Relaxed point defects in TaV2C2 (R-3m)

Each is one defect in a periodic cell, named by the atoms that it adds and removes. Nearby atoms may have rearranged, and its site needn't be the most stable one. Unless it was free, the lattice is the bulk crystal's, which may come from another functional.

One interstitial O atom (C8OTa4V8, net moment 0.7 μB), relaxed in r2SCAN with the lattice free:
21
Lattice="-3.0257 -5.2405 0.0001 -2.9973 5.2243 -0.6478 -0.8002 -13.5131 -6.393" pbc="T T T"
C -5.478 -9.072 -5.835
C -3.975 -6.468 -5.836
C -3.964 -11.704 -5.505
C -2.466 -9.075 -5.514
V -4.093 -9.901 -4.607
V -2.564 -7.254 -4.607
V -2.588 -12.499 -4.284
V -1.068 -9.883 -4.261
O -2.681 -5.458 -3.558
V -4.294 -6.255 -2.509
V -2.797 -3.662 -2.509
V -2.801 -8.882 -2.184
V -1.296 -6.257 -2.208
C -4.423 -4.452 -1.611
C -2.895 -1.84 -1.603
C -2.909 -7.084 -1.281
C -1.386 -4.447 -1.281
Ta -4.539 -2.613 -0.361
Ta -3.047 -0.03 -0.362
Ta -1.548 -2.618 -0.053
Ta -3.042 -5.249 -0.022
